Relaxed structures from a DFT study of interstitial H near the interface of amorphous Al2O3 on amorphous In3GaZn2O8

They can include metastable forms and reference structures, such as a clean host or a free molecule. Learned potentials proposed many of the starting structures, and made any amorphous part.

A periodic cell (Al52Ga10HIn30O158Zn20, charge +1), relaxed in HSE06:
271
Lattice="11 0 0 0 11 0 0 0 26.1985" pbc="T T T"
O 7.534 9.471 0.245
O 0.327 10.065 0.202
In 8.24 3.527 0.4
O 5.521 7.18 0.597
In 2.58 3.753 0.655
Zn 6.923 0.233 0.795
Zn 3.597 0.34 0.768
O 9.241 5.174 1.018
Ga 5.737 5.302 1.042
O 5.995 3.202 1.138
In 3.458 7.465 1.093
O 1.307 7.713 1.135
In 9.378 9.092 1.078
O 3.867 5.221 1.416
In 0.101 6.009 1.415
Zn 0.057 2.415 1.609
O 9.186 2.257 1.707
O 3.269 9.671 1.742
O 3.302 2.034 1.918
Zn 1.332 9.712 1.947
O 1.05 3.974 2.27
O 5.858 0.132 2.427
O 9.464 7.49 2.402
O 0.866 0.793 2.566
O 8.861 10.498 2.579
O 6.527 5.672 2.75
Zn 8.467 5.73 2.717
In 5.362 2.131 2.77
O 3.914 7.262 3.148
Zn 4.124 5.168 3.416
Ga 10.333 0.087 3.496
Ga 2.349 1.53 3.471
Zn 8.88 2.707 3.538
O 0.574 6.498 3.611
O 0.254 9.438 3.635
In 4.259 9.436 3.576
O 7.166 1.958 3.951
O 9.441 4.493 4.016
Ga 10.208 7.733 4.107
In 7.256 10.695 4.143
O 4.729 3.5 4.186
O 6.135 8.927 4.191
O 3.51 0.33 4.291
In 0.649 4.431 4.308
Zn 2.32 7.093 4.294
O 10.045 1.474 4.617
In 6.425 6.902 4.578
O 2.669 5.26 4.837
O 1.771 2.57 4.883
O 8.54 7.133 4.997
O 2.947 8.685 5.238
Zn 1.19 9.482 5.38
In 6.314 2.878 5.615
O 8.809 10.166 5.593
O 6.853 4.99 5.679
O 10.835 8.098 5.894
Zn 4.32 0.503 6.039
O 6.338 0.485 5.984
In 8.957 4.988 6.042
In 3.122 3.858 6.2
O 0.101 4.843 6.286
O 5.191 6.954 6.287
In 9.147 1.041 6.473
Zn 1.159 1.578 6.514
O 4.522 2.383 6.615
O 8.122 2.942 6.749
In 8.869 8.4 6.817
O 1.197 10.644 6.872
Zn 0.371 6.566 7.052
In 3.888 8.252 7.123
Zn 5.857 5.46 7.307
O 10.604 1.962 7.529
O 9.344 6.419 7.637
O 4.309 10.291 7.617
O 2.126 2.811 7.747
O 1.782 7.749 7.871
O 7.184 8.754 7.981
In 6.437 10.759 7.987
O 4.173 4.7 8.085
Ga 0.939 9.459 8.217
O 8.354 0.553 8.391
In 4.002 2.533 8.7
In 7.779 2.762 8.84
O 10.192 9.153 8.805
O 5.947 1.701 8.918
O 6.831 4.801 8.918
In 0.377 2.973 9.107
Zn 8.637 5.583 9.237
O 4.361 8.027 9.235
O 9.448 3.829 9.724
Zn 2.268 7.477 9.806
O 1.835 9.643 9.834
In 3.956 10.108 9.839
In 6.547 8.152 9.86
O 3.276 1.086 10.047
In 4.831 5.189 10.038
In 9.284 0.071 10.154
O 6.057 10.177 10.195
Ga 10.151 8.037 10.328
O 10.883 1.301 10.393
O 1.814 3.698 10.403
O 8.496 7.193 10.4
O 0.516 6.883 10.639
Zn 1.521 0.405 10.689
O 4.63 3.252 10.72
Zn 5.964 1.63 10.915
O 7.969 1.666 10.871
O 3.196 6.277 11.047
O 5.996 6.513 11.121
O 9.828 9.502 11.51
Ga 3.011 2.725 11.557
In 9.196 2.975 11.85
In 1.417 5.262 11.824
O 3.704 9.544 12.008
Zn 7.833 6.423 12.127
In 4.454 7.478 12.252
O 2.113 1.263 12.381
O 10.922 3.802 12.482
O 7.989 4.57 12.612
O 5.33 1.228 12.689
O 6.188 8.542 12.706
Zn 5.532 10.344 12.771
O 2.868 4.046 12.859
O 9.968 1.385 13.323
Ga 9.865 8.958 13.277
Ga 0.762 1.647 13.492
O 8.649 7.605 13.518
In 2.455 9.429 13.621
O 0.603 8.44 13.742
O 0.792 5.721 13.91
O 3.4 7.519 13.987
Ga 5.884 2.069 14.197
O 5.673 3.914 14.219
Al 10.938 4.242 14.18
Al 7.513 4.239 14.279
Zn 3.835 4.474 14.368
O 7.686 2.445 14.464
In 7.045 8.472 14.588
H 0.254 10.541 14.648
O 1.14 10.971 14.614
O 6.39 10.457 14.671
O 0.923 2.916 14.786
O 9.602 9.992 14.838
Al 0.717 7.101 14.914
O 9.423 4.51 15.032
In 9.109 1.144 15.245
O 7.262 5.725 15.35
O 3.035 9.415 15.646
O 10.188 7.264 15.848
Al 3.619 7.627 15.834
O 5.245 1.581 15.918
O 4.037 5.771 15.903
Al 8.952 5.979 15.954
O 5.591 7.686 15.952
O 1.901 6.874 16.161
Al 6.151 0.072 16.283
O 3.005 3.539 16.302
Al 9.768 8.964 16.318
Al 5.752 5.859 16.401
Al 1.865 10.504 16.379
Al 1.224 2.659 16.55
O 8.066 8.512 16.585
O 10.38 2.082 16.709
Al 2.366 5.204 16.703
O 7.826 0.423 16.793
O 2.077 1.152 16.859
Al 4.537 2.875 16.959
O 0.631 4.349 17.029
O 0.303 9.71 16.956
O 5.734 4.191 17.219
Al 9.775 3.607 17.408
O 5.483 9.856 17.375
O 8.875 5.18 17.529
Al 6.537 8.294 17.485
O 8.04 2.904 17.836
O 3.801 7.779 17.836
O 6.61 6.434 17.955
Al 7.258 4.472 18.116
O 2.591 10.261 18.183
Al 7.906 1.25 18.355
O 2.52 5.337 18.45
Al 4.095 9.412 18.356
O 4.202 2.048 18.455
Al 2.541 1.161 18.719
Al 0.814 9.637 18.708
O 1.415 2.603 18.755
Al 2.688 6.99 18.959
Al 1.081 4.407 19.09
O 6.457 0.629 19.16
O 10.2 3.526 19.19
O 1.308 8.025 19.182
O 6.796 8.572 19.236
O 10.134 9.127 19.282
O 9.326 0.908 19.36
O 0.013 5.791 19.449
O 0.801 0.244 19.541
Al 10.88 1.877 19.526
Al 7.185 6.838 19.693
O 7.48 4.783 19.864
Al 10.634 7.469 19.924
Al 5.068 1.577 19.973
Al 9.41 5.077 19.961
O 8.896 6.847 20.028
O 4.504 9.394 20.133
Al 6.352 10.025 20.295
Al 9.452 10.388 20.27
O 3.337 0.911 20.39
O 3.416 6.811 20.547
O 1.817 4.34 20.891
O 5.907 6.426 20.871
O 5.898 2.871 20.968
O 7.945 10.248 21.066
O 0.44 1.937 21.254
Al 6.108 4.672 21.33
Al 4.801 7.797 21.307
O 5.544 0.405 21.378
Al 0.938 0.226 21.474
O 2.053 9.854 21.535
Al 3.77 10.516 21.481
O 9.812 4.669 21.632
Al 2.917 5.528 21.641
O 0.114 7.465 21.632
O 10.392 10.444 21.733
O 6.137 8.833 21.946
Al 1.347 3.133 22.089
O 4.332 4.603 22.207
Al 6.489 1.712 22.311
Al 1.667 8.188 22.39
Al 0.076 5.788 22.527
O 3.59 8.305 22.579
O 8.146 2.325 22.695
Al 7.517 9.612 22.654
O 7.152 4.883 22.832
O 1.853 6.334 22.791
O 2.733 2.449 23.008
Al 8.797 4.139 22.987
O 0.606 4.077 23.331
O 3.951 10.948 23.283
O 0.997 0.451 23.417
Al 10.408 10.015 23.425
Al 4.118 3.425 23.517
O 8.936 8.924 23.458
O 6.988 0.11 23.551
O 5.557 2.409 23.686
O 9.765 5.91 23.755
Al 2.625 0.89 23.877
O 0.708 8.835 23.856
O 4.965 6.463 24.06
Al 6.506 5.784 24.236
Al 4.096 7.925 24.21
Al 8.539 1.548 24.261
Al 5.378 10.824 24.337
Al 9.195 7.403 24.408
O 9.809 0.339 24.553
O 9.325 3.376 24.602
O 7.503 7.14 24.831
O 5.34 9.12 24.803
Al 0.06 3.835 24.967
O 3.987 3.396 25.3
O 2.772 8.053 25.343
Al 0.51 0.597 25.353
O 2.326 0.61 25.547
O 7.44 1.803 25.641
Al 5.666 2.592 25.587
O 6.567 4.639 25.583
Al 0.973 8.416 25.619
O 5.167 0.772 25.824
O 0.431 2.314 25.848
O 10.214 7.79 25.783
Al 6.496 8.229 25.814
O 1.008 4.926 25.976

A periodic cell (Al52Ga10HIn30O158Zn20, net moment 1 μB), relaxed in HSE06:
271
Lattice="11 0 0 0 11 0 0 0 26.1985" pbc="T T T"
O 7.538 9.467 0.243
O 0.33 10.06 0.203
In 8.244 3.522 0.396
O 5.531 7.184 0.611
In 2.583 3.749 0.658
Zn 6.928 0.227 0.799
Zn 3.6 0.336 0.769
O 9.245 5.166 1.025
Ga 5.742 5.302 1.044
O 5.995 3.193 1.136
In 3.463 7.464 1.094
O 1.311 7.709 1.134
In 9.382 9.089 1.079
O 3.871 5.221 1.414
In 0.103 6.007 1.416
Zn 0.059 2.408 1.612
O 9.187 2.256 1.707
O 3.271 9.67 1.745
O 3.303 2.031 1.917
Zn 1.333 9.711 1.949
O 1.054 3.967 2.271
O 5.862 0.127 2.427
O 9.466 7.485 2.4
O 0.869 0.789 2.572
O 8.862 10.495 2.578
Zn 8.472 5.722 2.725
In 5.364 2.126 2.771
O 6.532 5.668 2.75
O 3.913 7.261 3.147
Zn 4.131 5.17 3.419
Ga 10.332 0.08 3.503
Ga 2.353 1.532 3.477
Zn 8.88 2.703 3.541
O 0.575 6.492 3.605
O 0.255 9.434 3.634
In 4.26 9.434 3.58
O 7.166 1.956 3.951
O 9.445 4.488 4.023
Ga 10.208 7.726 4.108
O 4.74 3.503 4.176
O 6.137 8.928 4.192
In 7.259 10.696 4.154
O 3.525 0.336 4.289
In 0.654 4.426 4.31
Zn 2.319 7.091 4.296
O 10.04 1.47 4.615
In 6.435 6.901 4.582
O 2.673 5.258 4.833
O 1.775 2.571 4.886
O 8.544 7.135 4.993
O 2.939 8.69 5.23
Zn 1.183 9.482 5.39
In 6.311 2.882 5.615
O 8.819 10.167 5.593
O 6.861 4.994 5.678
O 10.837 8.092 5.888
Zn 4.33 0.504 6.044
O 6.349 0.49 5.992
In 8.965 4.972 6.056
In 3.113 3.879 6.226
O 0.114 4.854 6.282
O 5.164 6.934 6.26
In 9.154 1.041 6.485
Zn 1.161 1.588 6.526
O 4.517 2.389 6.607
O 8.111 2.943 6.749
In 8.881 8.4 6.828
O 1.155 10.653 6.873
Zn 0.372 6.571 7.065
In 3.889 8.249 7.117
Zn 5.857 5.468 7.308
O 10.594 2.043 7.485
O 9.345 6.409 7.636
O 4.321 10.279 7.596
O 2.124 2.816 7.756
O 1.781 7.757 7.862
O 7.177 8.732 7.959
In 6.445 10.749 7.998
O 4.166 4.706 8.074
Ga 0.929 9.463 8.226
O 8.364 0.55 8.399
In 4.006 2.521 8.697
In 7.779 2.772 8.847
O 10.18 9.136 8.79
O 5.958 1.709 8.927
O 6.817 4.817 8.915
In 0.36 3.002 9.108
Zn 8.629 5.589 9.247
O 4.376 8.011 9.208
O 9.431 3.837 9.714
Zn 2.251 7.51 9.814
O 1.833 9.632 9.834
In 6.549 8.13 9.853
In 3.97 10.079 9.852
O 3.292 1.035 9.965
In 4.789 5.214 10.038
In 9.266 0.091 10.193
O 6.081 10.156 10.166
O 10.891 1.292 10.323
Ga 10.126 8.062 10.344
O 1.777 3.787 10.389
O 8.483 7.193 10.406
O 0.499 6.921 10.635
Zn 1.545 0.436 10.65
O 4.582 3.263 10.707
Zn 5.948 1.651 10.92
O 7.969 1.686 10.88
O 3.181 6.325 11.046
O 5.98 6.509 11.127
O 9.819 9.519 11.523
Ga 2.946 2.846 11.564
In 9.193 2.983 11.887
In 1.377 5.35 11.852
O 3.719 9.533 12.015
Zn 7.831 6.422 12.159
O 2.084 1.369 12.291
In 4.46 7.476 12.291
O 10.827 3.996 12.442
O 7.94 4.559 12.63
O 5.392 1.207 12.687
O 6.206 8.528 12.736
O 2.882 4.168 12.84
Zn 5.52 10.321 12.804
O 10.015 1.418 13.309
Ga 9.901 8.978 13.31
O 8.676 7.595 13.512
Ga 0.833 1.462 13.598
O 0.606 8.402 13.748
In 2.455 9.447 13.66
O 0.847 5.695 13.999
O 3.393 7.53 14.01
H 3.504 1.871 14.172
Ga 5.891 2.039 14.224
Al 10.942 4.229 14.167
O 5.673 3.885 14.262
Al 7.509 4.215 14.305
Zn 3.833 4.447 14.393
O 7.702 2.418 14.47
In 7.107 8.508 14.609
O 1.356 10.975 14.557
O 0.935 2.899 14.745
O 6.347 10.456 14.698
O 9.414 9.947 14.831
Al 0.727 7.103 14.955
O 9.438 4.493 15.064
In 9.14 1.091 15.217
O 7.27 5.698 15.378
O 3.046 9.381 15.728
O 4.037 5.771 15.915
O 10.188 7.266 15.869
Al 3.622 7.631 15.857
O 5.28 1.581 15.97
Al 8.96 5.975 15.969
O 5.606 7.68 15.959
O 1.905 6.879 16.214
Al 6.161 0.063 16.316
O 3.009 3.533 16.301
Al 9.751 8.975 16.311
Al 1.814 10.537 16.265
Al 5.752 5.859 16.408
Al 1.217 2.653 16.51
O 8.063 8.481 16.628
O 10.381 2.078 16.686
Al 2.371 5.2 16.709
O 7.842 0.407 16.804
O 2.045 1.152 16.886
O 0.277 9.735 16.935
Al 4.541 2.876 16.975
O 0.644 4.327 17.043
O 5.726 4.194 17.243
Al 9.772 3.598 17.39
O 5.49 9.85 17.406
Al 6.523 8.279 17.5
O 8.886 5.181 17.552
O 8.036 2.907 17.83
O 3.831 7.763 17.868
O 6.61 6.42 17.974
Al 7.258 4.477 18.122
O 2.578 10.276 18.221
Al 7.91 1.252 18.35
Al 4.07 9.416 18.342
O 4.191 2.049 18.468
O 2.53 5.322 18.46
Al 2.53 1.151 18.718
Al 0.821 9.643 18.673
O 1.418 2.594 18.811
Al 2.685 6.982 18.956
Al 1.085 4.393 19.084
O 6.457 0.639 19.164
O 10.194 3.519 19.184
O 1.308 8.025 19.167
O 6.796 8.562 19.253
O 10.137 9.121 19.275
O 9.319 0.916 19.37
Al 10.877 1.878 19.542
O 0.024 5.783 19.452
O 0.771 0.23 19.563
Al 7.191 6.834 19.7
O 7.479 4.776 19.877
Al 9.417 5.071 19.948
Al 10.643 7.468 19.911
Al 5.06 1.578 19.975
O 8.904 6.839 20.032
O 4.505 9.397 20.136
Al 6.354 10.028 20.283
Al 9.464 10.385 20.261
O 3.33 0.915 20.408
O 3.409 6.811 20.553
O 1.814 4.343 20.908
O 5.908 6.427 20.881
O 5.89 2.873 20.975
O 7.95 10.243 21.057
O 0.426 1.927 21.279
Al 6.113 4.673 21.328
Al 4.801 7.806 21.293
O 5.549 0.406 21.382
Al 0.933 0.214 21.465
Al 3.77 10.516 21.477
O 9.814 4.663 21.628
Al 2.918 5.528 21.648
O 0.125 7.458 21.624
O 2.056 9.85 21.552
O 10.388 10.434 21.739
O 6.136 8.833 21.959
Al 1.348 3.126 22.092
O 4.333 4.604 22.22
Al 6.488 1.715 22.304
Al 1.672 8.179 22.389
Al 0.08 5.781 22.517
O 3.595 8.29 22.583
Al 7.525 9.61 22.643
O 8.145 2.321 22.695
O 7.154 4.878 22.837
O 1.854 6.329 22.804
O 2.732 2.439 23.018
Al 8.801 4.133 22.983
O 0.606 4.07 23.335
O 3.955 10.94 23.286
O 0.992 0.434 23.433
Al 10.413 10.011 23.428
Al 4.118 3.418 23.519
O 8.939 8.92 23.46
O 7.001 0.107 23.555
O 5.559 2.402 23.689
O 9.771 5.908 23.751
Al 2.624 0.876 23.878
O 0.707 8.822 23.858
O 4.966 6.453 24.095
Al 6.511 5.778 24.24
Al 4.101 7.919 24.212
Al 8.527 1.528 24.256
Al 5.385 10.817 24.333
Al 9.202 7.4 24.405
O 9.805 0.331 24.559
O 9.323 3.373 24.603
O 7.51 7.135 24.832
O 5.343 9.115 24.807
Al 0.059 3.829 24.968
O 3.991 3.391 25.303
O 2.777 8.055 25.347
Al 0.51 0.593 25.35
O 2.329 0.61 25.551
O 7.441 1.796 25.644
Al 5.665 2.58 25.59
O 6.578 4.64 25.592
Al 0.976 8.411 25.619
O 5.17 0.763 25.824
O 10.216 7.784 25.785
Al 6.501 8.223 25.813
O 0.429 2.309 25.851
O 1.009 4.92 25.979

A periodic cell (Al52Ga10HIn30O158Zn20, charge -1), relaxed in HSE06:
271
Lattice="11 0 0 0 11 0 0 0 26.1985" pbc="T T T"
O 7.547 9.457 0.24
O 0.345 10.052 0.196
In 8.249 3.515 0.396
O 5.535 7.174 0.613
In 2.588 3.733 0.661
Zn 6.962 0.224 0.812
Zn 3.628 0.323 0.782
O 9.256 5.156 1.019
Ga 5.745 5.289 1.044
O 6.002 3.184 1.134
In 3.467 7.452 1.094
O 1.317 7.697 1.129
In 9.389 9.078 1.084
O 3.876 5.208 1.411
In 0.113 5.993 1.424
Zn 0.059 2.393 1.62
O 9.185 2.251 1.709
O 3.279 9.656 1.747
O 3.309 2.022 1.919
Zn 1.342 9.715 1.94
O 1.058 3.952 2.269
O 5.864 0.129 2.414
O 9.466 7.469 2.392
O 0.869 0.775 2.574
O 8.855 10.503 2.553
O 6.541 5.654 2.741
Zn 8.478 5.708 2.725
In 5.37 2.122 2.774
O 3.909 7.243 3.143
Zn 4.135 5.164 3.424
Ga 10.319 0.067 3.505
Ga 2.353 1.522 3.477
Zn 8.877 2.699 3.545
O 0.578 6.476 3.593
O 0.234 9.414 3.594
In 4.255 9.412 3.592
O 7.167 1.948 3.954
O 9.454 4.48 4.022
Ga 10.204 7.705 4.104
O 6.148 8.909 4.149
O 4.753 3.501 4.17
In 7.252 10.688 4.152
O 3.518 0.32 4.283
In 0.663 4.413 4.312
Zn 2.319 7.072 4.3
O 10.045 1.471 4.603
In 6.441 6.89 4.58
O 2.675 5.242 4.83
O 1.782 2.571 4.877
O 8.546 7.127 4.981
O 2.932 8.678 5.216
Zn 1.184 9.469 5.33
In 6.306 2.874 5.622
O 8.829 10.164 5.558
O 6.874 4.989 5.674
O 10.846 8.075 5.87
Zn 4.307 0.49 6.05
O 6.323 0.461 5.97
In 8.979 4.954 6.062
O 5.128 6.916 6.214
In 3.114 3.884 6.25
O 0.135 4.857 6.28
In 9.185 1.025 6.483
Zn 1.155 1.596 6.513
O 4.512 2.376 6.598
O 8.11 2.928 6.739
In 8.892 8.394 6.824
O 1.014 10.669 6.767
Zn 0.402 6.568 7.087
In 3.846 8.2 7.138
Zn 5.851 5.482 7.291
O 10.589 2.099 7.459
O 9.359 6.395 7.618
O 4.285 10.254 7.584
O 2.138 2.779 7.761
O 1.777 7.768 7.87
O 7.168 8.709 7.916
O 4.172 4.695 8.044
In 6.437 10.73 7.972
Ga 0.879 9.446 8.115
O 8.371 0.526 8.368
In 4.025 2.526 8.71
O 10.144 9.102 8.732
In 7.779 2.774 8.84
O 5.972 1.704 8.895
O 6.807 4.844 8.904
In 0.362 3.013 9.102
Zn 8.623 5.598 9.228
O 4.427 7.945 9.168
O 9.426 3.853 9.693
O 1.772 9.788 9.654
In 6.533 8.134 9.829
In 3.958 10.062 9.832
O 3.366 1.055 10.047
In 4.794 5.249 10.023
Zn 2.269 7.756 10.098
O 6.069 10.167 10.09
In 9.266 0.091 10.172
O 10.866 1.326 10.319
Ga 10.127 8.065 10.315
O 1.802 3.738 10.382
O 8.484 7.2 10.377
Zn 1.538 0.471 10.622
O 4.617 3.286 10.683
O 0.517 6.966 10.665
O 7.98 1.687 10.84
Zn 5.959 1.572 10.897
O 3.196 6.246 11.033
O 6.002 6.546 11.17
O 9.832 9.529 11.491
Ga 3 2.795 11.558
O 3.255 9.063 11.618
In 1.419 5.315 11.815
In 9.21 2.97 11.863
Zn 7.849 6.392 12.116
O 2.056 1.357 12.283
In 4.422 7.445 12.312
O 10.824 4.027 12.406
O 7.958 4.546 12.621
O 5.467 1.305 12.702
O 5.994 8.701 12.814
O 2.897 4.102 12.852
Zn 5.287 10.444 13.196
O 9.991 1.441 13.295
Ga 9.92 8.986 13.287
O 8.619 7.652 13.433
Ga 0.816 1.455 13.592
In 2.504 9.498 13.628
O 0.622 8.422 13.728
H 3.777 10.787 13.741
O 0.89 5.702 13.968
Al 10.955 4.256 14.129
O 3.366 7.537 14.053
Ga 5.943 2.114 14.24
O 5.704 3.952 14.292
Al 7.563 4.259 14.316
Zn 3.853 4.502 14.367
O 7.736 2.474 14.546
In 7.09 8.532 14.578
O 1.223 10.968 14.582
O 0.923 2.913 14.722
O 9.415 9.941 14.815
O 6.509 10.527 14.774
Al 0.778 7.119 14.919
O 9.46 4.552 15.028
In 9.136 1.071 15.211
O 7.297 5.734 15.388
O 10.21 7.284 15.822
O 2.932 9.329 15.835
O 4.039 5.766 15.931
Al 3.585 7.63 15.882
O 5.291 1.603 15.961
Al 8.986 6.003 15.977
O 5.603 7.691 15.963
O 1.885 6.832 16.238
Al 1.731 10.539 16.24
O 3.008 3.514 16.294
Al 9.75 8.977 16.291
Al 6.199 0.109 16.372
Al 5.762 5.867 16.396
Al 1.209 2.638 16.469
O 8.074 8.461 16.619
O 10.378 2.082 16.673
Al 2.377 5.174 16.72
O 7.884 0.417 16.862
O 2.02 1.14 16.904
Al 4.548 2.887 16.969
O 0.232 9.752 16.981
O 0.656 4.292 17.078
O 5.736 4.202 17.245
Al 9.788 3.588 17.413
O 5.486 9.866 17.407
O 8.912 5.181 17.549
Al 6.528 8.287 17.487
O 8.047 2.922 17.859
O 3.838 7.753 17.889
O 6.626 6.419 17.975
Al 7.269 4.496 18.117
Al 4.049 9.421 18.321
O 2.567 10.299 18.31
Al 7.93 1.274 18.389
O 4.201 2.052 18.465
O 2.542 5.304 18.475
Al 2.546 1.157 18.724
Al 0.819 9.647 18.703
O 1.431 2.575 18.883
Al 2.682 6.971 18.959
Al 1.093 4.377 19.093
O 6.46 0.649 19.166
O 10.204 3.514 19.207
O 1.308 8.018 19.172
O 6.804 8.566 19.245
O 10.141 9.113 19.318
O 9.316 0.942 19.425
O 0.034 5.775 19.464
O 0.723 0.211 19.627
Al 10.886 1.878 19.593
Al 7.199 6.841 19.696
O 7.487 4.779 19.88
Al 10.651 7.462 19.922
Al 5.065 1.584 19.978
Al 9.425 5.067 19.958
O 8.911 6.833 20.043
O 4.514 9.401 20.136
Al 6.36 10.03 20.274
Al 9.489 10.396 20.285
O 3.343 0.933 20.424
O 3.407 6.811 20.559
O 1.818 4.349 20.932
O 5.913 6.431 20.876
O 5.9 2.877 20.977
O 7.957 10.235 21.053
O 0.422 1.926 21.332
Al 6.126 4.678 21.322
Al 4.803 7.813 21.28
O 5.563 0.408 21.385
Al 0.925 0.209 21.508
Al 3.776 10.523 21.473
O 9.822 4.659 21.639
O 0.137 7.447 21.636
O 2.063 9.854 21.573
Al 2.927 5.532 21.661
O 10.378 10.434 21.787
O 6.141 8.828 21.962
Al 1.365 3.126 22.11
O 4.345 4.605 22.224
Al 6.496 1.717 22.303
Al 1.681 8.176 22.397
Al 0.094 5.773 22.527
O 3.604 8.283 22.586
Al 7.532 9.604 22.637
O 8.153 2.317 22.698
O 7.163 4.877 22.837
O 1.866 6.329 22.823
O 2.748 2.438 23.031
Al 8.809 4.127 22.99
O 3.97 10.937 23.289
O 0.619 4.071 23.35
O 1.012 0.431 23.464
Al 4.133 3.42 23.524
O 8.931 8.903 23.472
Al 10.403 9.987 23.461
O 7.016 0.1 23.559
O 5.572 2.402 23.691
O 9.78 5.897 23.761
Al 2.647 0.876 23.895
O 0.711 8.811 23.866
O 4.967 6.439 24.107
Al 6.514 5.768 24.242
Al 4.109 7.911 24.212
Al 8.532 1.513 24.256
Al 5.401 10.805 24.334
Al 9.201 7.385 24.415
O 9.811 0.322 24.575
O 9.331 3.365 24.607
O 7.513 7.118 24.843
O 5.354 9.104 24.807
Al 0.064 3.825 24.978
O 4.001 3.384 25.307
O 2.787 8.052 25.347
Al 0.529 0.588 25.353
O 2.349 0.615 25.569
O 7.451 1.787 25.646
Al 5.674 2.569 25.592
O 6.584 4.627 25.59
Al 0.984 8.4 25.623
O 5.182 0.755 25.819
O 10.22 7.781 25.786
Al 6.506 8.214 25.819
O 0.437 2.303 25.858
O 1.018 4.914 25.984
